Relaxed surfaces of GeAs4NaSn3Ca (R-3m)

Miller indices refer to the conventional cell with roughly a = 4.1 Å, c = 105.0 Å. A slab's termination, or an adsorbate's site, needn't be the most stable one. Unless it was free, the lattice is the bulk crystal's, which may come from another functional.

A (10-17) slab (32 As, 8 Ca, 8 Ge, 8 Na and 24 Sn atoms), relaxed in r2SCAN+rVV10 with the first 28 atoms held:
80
Lattice="4.0673 0 0 -2.0336 36.2335 0 0 0 28.6801" pbc="T T F"
As 2.034 19.412 12.044
Na 0 3.268 12.187
As 2.034 28.499 12.339
Ca 0 12.327 12.489
Ca 0 21.51 12.761
As 2.034 5.338 12.911
Na 0 30.569 13.062
As 2.034 14.425 13.206
As 2.034 23.536 13.495
As 2.034 32.99 13.704
Sn 0 6.909 13.75
Sn 0 16.065 14.029
Ge 2.034 0.419 14.056
Sn 0 25.215 14.309
Sn 2.034 9.42 14.371
Ge 0 34.217 14.624
Sn 2.034 18.571 14.651
Sn 2.034 27.727 14.93
As 0 1.645 14.976
As 0 11.1 15.185
As 0 20.211 15.475
Na 2.034 4.067 15.618
As 0 29.298 15.769
Ca 2.034 13.126 15.919
Ca 2.034 22.309 16.192
As 0 6.137 16.341
Na 2.034 31.368 16.493
As 0 15.224 16.636
Sn 2.034 7.61 7.801
Sn 2.034 16.794 7.993
Ge 0 34.348 8.09
As 0 9.375 8.299
Sn 2.034 26.063 8.334
As 2.034 35.964 8.477
Na 2.034 2.287 8.634
As 0 18.508 8.585
As 0 27.743 8.914
Ca 2.034 11.387 9.096
As 0 4.285 9.413
Ca 2.034 20.587 9.356
Na 2.034 29.837 9.622
As 0 13.448 9.701
As 0 22.6 9.984
Sn 2.034 5.762 10.229
As 0 32.75 10.187
Sn 2.034 15.005 10.484
Sn 2.034 24.177 10.787
Sn 0 8.58 10.915
Ge 2.034 35.996 10.856
Sn 0 17.759 11.207
Ge 2.034 33.621 11.35
Sn 0 26.925 11.49
As 2.034 0.987 11.683
As 2.034 10.248 11.782
As 0 24.388 16.898
As 0 33.648 16.997
Sn 2.034 7.71 17.19
Ge 0 1.015 17.33
Sn 2.034 16.877 17.473
Sn 2.034 26.056 17.765
Ge 2.034 34.874 17.825
Sn 0 10.459 17.893
Sn 0 19.63 18.196
As 2.034 1.886 18.493
Sn 0 28.874 18.451
As 2.034 12.036 18.696
As 2.034 21.187 18.979
Na 0 4.798 19.058
Ca 0 14.049 19.324
As 2.034 30.351 19.267
Ca 0 23.248 19.584
As 2.034 6.893 19.766
Na 0 32.349 20.046
As 2.034 16.128 20.095
As 2.034 34.905 20.203
Sn 0 8.572 20.346
As 2.034 25.26 20.381
Ge 2.034 0.287 20.59
Sn 0 17.842 20.687
Sn 0 27.025 20.879

A (0001) slab (8 As, 2 Ca, 2 Ge, 2 Na and 6 Sn atoms), relaxed in r2SCAN+rVV10:
20
Lattice="4.0673 0 0 -2.0336 3.5223 0 0 0 48.0097" pbc="T T F"
Sn 0 0 7.458
As 0 2.348 8.917
Ca 2.034 1.174 10.759
As 0 0 12.61
Sn 0 2.348 14.047
Sn 2.034 1.174 16.359
As 0 0 17.703
Na 0 2.348 19.534
As 2.034 1.174 21.775
Ge 0 0 22.759
Ge 0 0 25.251
As 0 2.348 26.235
Na 2.034 1.174 28.476
As 0 0 30.307
Sn 0 2.348 31.65
Sn 2.034 1.174 33.963
As 0 0 35.4
Ca 0 2.348 37.25
As 2.034 1.174 39.093
Sn 0 0 40.552

A (1 0 -1 25) slab (32 As, 8 Ca, 8 Ge, 8 Na and 24 Sn atoms), relaxed in r2SCAN+rVV10:
80
Lattice="4.0673 0 0 -2.0336 45.9011 0 0 0 27.9936" pbc="T T F"
Sn 2.034 40.146 7.226
As 0 38.348 7.329
Ca 2.034 36.339 7.662
As 0 34.111 7.899
As 2.034 27.913 8.35
Sn 2.034 32.33 8.273
Sn 0 29.552 8.584
Na 0 25.73 8.669
Ge 0 21.995 9.057
As 2.034 23.512 9.557
Sn 0 42.661 9.898
As 2.034 40.822 10.011
Ca 0 38.7 10.239
Sn 0 34.621 10.587
As 2.034 36.477 10.644
As 2.034 18.965 10.891
Ge 0 20.403 10.996
Na 0 16.654 11.072
As 0 30.254 11.217
Sn 2.034 31.988 11.238
Na 2.034 28.057 11.33
As 2.034 14.203 11.43
Sn 0 12.481 11.734
Ge 2.034 24.242 11.845
As 0 7.841 12.008
Sn 2.034 9.619 11.975
As 0 25.715 12.063
Ca 2.034 5.778 12.369
Sn 2.034 1.807 12.551
As 0 3.581 12.589
As 0 43.166 12.649
Sn 2.034 44.998 12.689
Ca 2.034 40.971 12.996
Sn 2.034 36.97 13.284
As 0 38.776 13.308
As 0 21.096 13.422
Ge 2.034 22.551 13.595
Na 2.034 18.642 13.804
As 2.034 32.609 13.825
Sn 0 34.391 13.874
Sn 2.034 14.614 14.119
As 0 16.396 14.169
Na 0 30.363 14.19
Ge 0 26.454 14.399
As 2.034 27.909 14.571
As 2.034 10.229 14.686
Sn 0 12.035 14.709
Ca 0 8.034 14.997
Sn 0 4.007 15.305
As 2.034 5.839 15.345
Sn 2.034 1.297 15.443
As 2.034 45.424 15.404
Ca 0 43.227 15.624
As 2.034 23.291 15.931
Sn 0 39.386 16.018
As 2.034 41.164 15.986
Ge 0 24.763 16.149
Sn 2.034 36.524 16.26
As 0 34.802 16.564
Na 0 20.948 16.663
Sn 0 17.018 16.756
As 2.034 18.751 16.777
Na 2.034 32.351 16.922
Ge 2.034 28.602 16.997
As 0 30.041 17.102
As 0 12.528 17.35
Sn 2.034 14.384 17.407
Ca 2.034 10.305 17.754
As 0 8.183 17.983
Sn 2.034 6.344 18.096
As 0 25.493 18.437
Ge 2.034 27.01 18.937
Na 2.034 23.275 19.324
Sn 2.034 19.453 19.41
As 0 21.092 19.644
Sn 0 16.675 19.72
As 2.034 14.894 20.095
Ca 0 12.666 20.331
As 2.034 10.657 20.664
Sn 0 8.859 20.768

A (1 0 -1 10) slab (32 As, 8 Ca, 8 Ge, 8 Na and 24 Sn atoms), relaxed in r2SCAN+rVV10 with the first 34 atoms held:
80
Lattice="4.0673 0 0 0 37.191 0 0 0 29.1349" pbc="T T F"
Sn 2.034 9.067 11.985
As 0 19.913 12.088
Na 2.034 31.116 12.073
Ge 2.034 0.075 12.502
As 0 33.586 12.488
As 0 10.814 12.641
Ca 2.034 22.068 12.608
Ca 2.034 12.899 13.184
As 0 24.153 13.152
As 0 1.381 13.304
Ge 2.034 34.892 13.291
Na 2.034 3.851 13.72
As 0 15.054 13.705
Sn 2.034 25.9 13.808
As 0 5.979 14.249
Sn 0 28.458 14.194
Sn 2.034 16.763 14.373
Sn 0 19.316 14.762
Sn 2.034 7.621 14.941
As 2.034 30.1 14.886
Sn 0 10.179 15.327
As 2.034 21.025 15.43
Na 0 32.228 15.415
Ge 0 1.187 15.844
As 2.034 34.698 15.831
As 2.034 11.926 15.983
Ca 0 23.18 15.951
Ca 0 14.011 16.526
As 2.034 25.265 16.494
As 2.034 2.493 16.647
Ge 0 36.004 16.633
As 2.034 16.166 17.047
Na 0 4.963 17.062
Sn 0 27.012 17.15
Sn 0 26.287 7.846
Sn 0 16.945 8.299
As 2.034 28.011 8.252
As 2.034 18.707 8.727
Na 0 30.356 8.793
Sn 0 7.812 8.927
Ge 0 36.289 9.007
As 2.034 9.606 9.288
Ca 0 20.847 9.305
As 2.034 32.632 9.483
As 2.034 22.907 9.746
Ca 0 11.686 9.859
Ge 0 33.971 10.025
As 2.034 0.265 10.095
Na 0 2.646 10.252
As 2.034 13.784 10.303
Sn 0 24.55 10.399
As 2.034 4.77 10.812
Sn 0 15.4 10.945
Sn 2.034 27.367 10.861
Sn 2.034 18.194 11.405
Sn 0 6.249 11.575
As 0 28.982 11.565
As 2.034 7.097 17.57
Sn 2.034 29.83 17.56
Sn 0 17.885 17.73
Sn 2.034 20.679 18.19
Sn 0 8.712 18.274
As 0 31.309 18.323
Sn 2.034 11.529 18.736
As 0 22.295 18.832
Na 2.034 33.433 18.883
As 0 35.814 19.04
Ge 2.034 2.108 19.11
Ca 2.034 24.393 19.276
As 0 13.172 19.389
As 0 3.447 19.652
Ca 2.034 15.232 19.83
As 0 26.473 19.847
Ge 2.034 36.981 20.128
Sn 2.034 28.267 20.208
Na 2.034 5.723 20.342
As 0 17.372 20.408
Sn 2.034 19.134 20.836
As 0 8.068 20.883
Sn 2.034 9.792 21.289

A (1 0 -1 25) slab (32 As, 8 Ca, 8 Ge, 8 Na and 24 Sn atoms), relaxed in r2SCAN+rVV10 with the first 28 atoms held:
80
Lattice="4.0673 0 0 -2.0336 45.9011 0 0 0 25.7871" pbc="T T F"
As 2.034 2.47 11.012
Ca 2.034 28.242 10.956
Sn 2.034 24.21 11.256
As 0 26.045 11.256
As 2.034 19.856 11.823
Sn 0 21.691 11.823
Ca 0 17.659 12.123
As 0 43.431 12.067
Ge 2.034 44.94 12.339
Sn 0 13.653 12.401
As 2.034 15.52 12.375
Na 2.034 40.979 12.579
Sn 2.034 37.024 12.815
As 0 9.349 12.926
As 0 38.804 12.861
Sn 2.034 11.13 12.972
Na 2.034 7.175 13.208
Ge 2.034 3.214 13.448
As 2.034 32.634 13.412
Sn 0 34.501 13.386
As 0 4.723 13.72
Ca 0 30.494 13.664
Sn 0 26.462 13.964
As 2.034 28.298 13.964
As 0 22.109 14.531
Sn 2.034 23.944 14.531
Ca 2.034 19.912 14.831
As 2.034 45.683 14.775
Na 2.034 2.325 7.591
As 0 4.482 7.611
Sn 2.034 6.105 7.709
Sn 0 29.725 7.914
Ge 0 44.662 7.858
As 2.034 27.923 8.019
Ca 0 25.931 8.286
As 0 0.226 8.488
As 2.034 23.695 8.559
Sn 0 21.918 8.82
As 0 17.396 9.144
Sn 2.034 19.159 9.072
Ca 2.034 15.368 9.444
As 2.034 41.43 9.63
Ge 0 42.877 9.633
As 0 13.18 9.696
Na 0 39.15 9.804
Sn 2.034 11.391 10.005
As 2.034 36.614 10.143
As 2.034 7.078 10.242
Sn 0 8.844 10.231
Sn 0 34.875 10.413
Na 0 4.873 10.556
As 0 30.343 10.699
Sn 2.034 32.176 10.661
Ge 0 0.955 10.797
Ge 2.034 1.298 14.99
Sn 2.034 15.977 15.126
As 0 17.811 15.088
Na 0 43.281 15.231
Sn 0 13.278 15.374
As 2.034 41.075 15.545
As 2.034 11.54 15.644
Sn 0 39.31 15.556
Sn 2.034 36.762 15.782
Na 0 9.003 15.983
As 0 34.973 16.091
Ge 0 5.277 16.154
As 2.034 6.724 16.157
Ca 2.034 32.786 16.343
As 0 30.757 16.643
Sn 2.034 28.995 16.715
Sn 0 26.236 16.967
As 2.034 24.458 17.229
As 2.034 2.026 17.299
Ca 0 22.223 17.502
As 2.034 20.231 17.768
Ge 0 3.492 17.929
Sn 0 18.428 17.873
Sn 2.034 42.049 18.078
As 0 43.672 18.177
Na 2.034 45.829 18.196

A (1 0 -1 28) slab (32 As, 8 Ca, 8 Ge, 8 Na and 24 Sn atoms), relaxed in r2SCAN+rVV10 with the first 30 atoms held:
80
Lattice="4.0673 0 0 0 48.2297 0 0 0 26.2954" pbc="T T F"
As 0 22.452 11.027
As 0 5.048 11.194
Ca 2.034 20.275 11.45
As 0 18.153 11.822
Sn 2.034 37.161 11.766
As 0 35.299 11.896
Sn 2.034 16.291 11.952
Ca 2.034 33.177 12.268
As 0 0.175 12.524
Ge 2.034 1.696 12.711
As 2.034 12.024 12.718
Sn 0 13.804 12.665
As 0 31 12.691
Sn 2.034 29.168 12.794
Na 0 9.868 13.122
Na 2.034 45.985 13.174
Sn 0 26.685 13.502
Ge 0 5.927 13.584
As 2.034 24.853 13.604
Sn 2.034 42.049 13.631
As 0 43.829 13.577
As 2.034 7.449 13.771
Ca 0 22.676 14.027
Sn 0 39.562 14.343
As 2.034 20.554 14.399
Sn 0 18.692 14.53
As 2.034 37.7 14.473
Ca 0 35.578 14.846
As 2.034 2.575 15.102
As 2.034 33.401 15.268
As 2.034 6.873 7.669
Sn 0 8.495 7.706
Na 0 4.716 7.792
Ge 0 1.168 8.253
Sn 0 21.664 8.278
As 2.034 19.881 8.505
As 2.034 2.668 8.797
Ca 0 17.902 8.882
Sn 0 34.531 9.161
As 2.034 15.684 9.278
As 2.034 32.731 9.346
Sn 0 13.925 9.69
Ca 0 30.765 9.732
Sn 2.034 11.385 10.053
As 2.034 28.521 10.134
Ge 0 47.716 10.124
As 0 9.617 10.166
As 2.034 46.272 10.208
Sn 0 26.762 10.457
Na 0 44.005 10.497
Na 2.034 7.425 10.599
Sn 2.034 24.219 10.908
As 2.034 41.509 10.983
Ge 2.034 3.522 11.063
Sn 0 39.791 11.357
Sn 2.034 16.062 14.939
Ge 0 4.102 15.233
As 0 14.344 15.313
Sn 0 31.634 15.388
Na 0 0.198 15.696
Na 2.034 11.848 15.798
Sn 2.034 29.091 15.838
As 0 9.581 16.087
As 2.034 46.236 16.129
Ge 2.034 8.137 16.171
As 0 27.332 16.162
Sn 0 44.468 16.243
Ca 2.034 25.088 16.563
Sn 2.034 41.928 16.606
As 0 23.122 16.949
As 0 40.169 17.017
Sn 2.034 21.322 17.134
Ca 2.034 37.951 17.413
As 0 4.955 17.499
As 0 35.972 17.791
Ge 2.034 6.455 18.042
Sn 2.034 34.189 18.018
Na 2.034 2.908 18.503
As 0 0.75 18.626
Sn 2.034 47.358 18.59
